Relaxed surfaces of SnAlF5 (P21/c)

Miller indices refer to the conventional cell with roughly a = 5.3 Å, b = 4.9 Å, c = 14.2 Å, beta = 99.7°. A slab's termination, or an adsorbate's site, needn't be the most stable one. Unless it was free, the lattice is the bulk crystal's, which may come from another functional.

A (001) slab (4 Al, 20 F and 4 Sn atoms), relaxed in r2SCAN:
28
Lattice="5.0367 0 0 0 5.2178 0 0 0 25.857" pbc="T T F"
Sn 3.751 2.749 7.134
F 2.236 4.175 7.169
F 1.703 1.456 7.309
F 4.848 4.745 7.383
Al 1.285 0.027 8.273
F 3.52 2.755 9.221
F 2.785 0.337 9.3
F 0.266 1.057 9.375
F 0.999 3.861 9.437
Al 3.808 1.369 10.385
F 2.35 1.861 11.302
F 4.225 5.18 11.387
F 4.755 2.447 11.501
Sn 1.254 3.895 11.547
Sn 3.783 1.322 14.31
F 0.282 2.771 14.356
F 0.812 0.038 14.47
F 2.687 3.357 14.555
Al 1.229 3.848 15.472
F 4.038 1.357 16.42
F 4.771 4.161 16.482
F 1.517 2.463 16.636
F 2.252 4.881 16.557
Al 3.752 5.191 17.584
F 0.189 0.473 18.474
F 3.334 3.762 18.548
F 2.801 1.043 18.688
Sn 1.285 2.468 18.723
